Relaxed crystal structures

LiAlO2 (Fd-3m), relaxed in HSE06:
{"group": "Fd-3m", "origin": 2, "cell": {"a": 7.957}, "sites": [["Li", "16c", 0, 0, 0], ["Al", "16d", 0.5, 0.5, 0.5], ["O", "32e", 0.2603, 0.2603, 0.2603]]}

Be2Al2O5 (C2/m), relaxed in HSE06:
{"group": "C2/m", "cell": {"a": 4.837, "b": 13.648, "c": 4.528, "beta": 92.84}, "sites": [["Be", "8j", 0.1857, 0.0981, 0.3932], ["Al", "4g", 0, 0.4065, 0], ["Al", "4g", 0, 0.2035, 0], ["O", "4i", 0.3424, 0, 0.2406], ["O", "8j", 0.8544, 0.1078, 0.2651], ["O", "8j", 0.3295, 0.1885, 0.2084]]}
